Relaxed structures from a DFT study of an adatom of Li on free-standing monolayer 2H-MoS2

They can include metastable forms and reference structures, such as a clean host or a free molecule. Learned potentials proposed many of the starting structures, and made any amorphous part.

A slab (LiMo36S72, net moment 1 μB), relaxed in rev-vdW-DF2:
109
Lattice="19.0201 0 0 -9.5101 16.4719 0 0 0 19" pbc="T T F"
S 0.001 1.833 7.209
S 3.176 1.832 7.189
S 6.343 1.832 7.183
S 9.511 1.832 7.178
S 12.679 1.833 7.184
S 15.847 1.834 7.19
S -1.588 4.574 7.188
S 1.589 4.574 7.187
S 4.758 4.576 7.181
S 7.927 4.575 7.177
S 11.095 4.576 7.178
S 14.262 4.577 7.184
S -3.171 7.322 7.179
S -0.001 7.32 7.179
S 3.171 7.321 7.177
S 6.342 7.32 7.176
S 9.51 7.32 7.178
S 12.678 7.32 7.179
S -4.756 10.066 7.18
S -1.587 10.066 7.177
S 1.585 10.067 7.176
S 4.755 10.066 7.177
S 7.926 10.064 7.183
S 11.094 10.064 7.184
S -6.344 12.81 7.19
S -3.172 12.813 7.182
S 0 12.813 7.178
S 3.171 12.813 7.18
S 6.343 12.811 7.188
S 9.51 12.807 7.189
S -7.924 15.556 7.209
S -4.755 15.561 7.189
S -1.584 15.557 7.18
S 1.585 15.558 7.18
S 4.756 15.562 7.19
S 7.925 15.557 7.21
Mo 6.347 0.001 8.75
Mo 9.51 0.003 8.746
Mo 7.93 2.748 8.746
Mo 11.092 2.748 8.747
Mo -3.173 5.496 8.75
Mo 3.175 5.496 8.747
Mo 6.345 5.493 8.744
Mo 9.51 5.491 8.744
Mo 12.676 5.493 8.747
Mo -1.585 8.237 8.744
Mo 1.585 8.237 8.743
Mo 4.757 8.235 8.743
Mo 7.925 8.231 8.745
Mo 11.094 8.232 8.747
Mo 14.262 8.235 8.746
Mo -3.17 10.981 8.746
Mo 0 10.982 8.743
Mo 3.169 10.982 8.744
Mo 6.337 10.976 8.748
Mo -1.585 13.726 8.746
Mo 1.585 13.727 8.745
Mo 0.001 0.002 8.769
Mo 3.184 0.014 8.762
Mo 12.675 0.002 8.75
Mo 15.838 0.016 8.762
Mo 4.761 2.748 8.754
Mo 14.261 2.749 8.756
Mo 1.606 2.751 8.761
Mo 17.417 2.752 8.763
Mo 0 5.494 8.75
Mo -6.339 10.976 8.75
Mo 9.51 10.976 8.755
Mo -4.753 13.726 8.753
Mo 4.753 13.726 8.752
Mo 7.93 13.708 8.762
Mo 11.089 13.708 8.762
S 3.188 1.841 10.328
S 6.351 1.833 10.315
S 9.51 1.832 10.313
S 12.67 1.832 10.316
S 15.835 1.842 10.33
S 0.002 1.867 10.325
S -1.592 4.59 10.318
S 1.594 4.59 10.316
S 4.762 4.585 10.314
S 7.927 4.577 10.312
S 11.093 4.577 10.313
S 14.259 4.585 10.316
S -3.171 7.327 10.313
S 0.001 7.327 10.311
S 3.171 7.326 10.31
S 6.341 7.32 10.311
S 9.509 7.318 10.312
S 12.679 7.321 10.313
S -4.752 10.063 10.314
S -1.584 10.067 10.311
S 1.585 10.066 10.309
S 4.751 10.063 10.311
S 7.921 10.056 10.315
S 11.098 10.056 10.316
S -6.333 12.799 10.319
S -3.165 12.809 10.314
S 0 12.811 10.311
S 3.166 12.809 10.312
S 6.332 12.798 10.318
S 9.509 12.793 10.329
S -7.895 15.54 10.325
S 7.896 15.54 10.325
S -4.739 15.557 10.319
S -1.58 15.555 10.313
S 1.581 15.556 10.313
S 4.741 15.557 10.318
Li 0 0.002 11.824
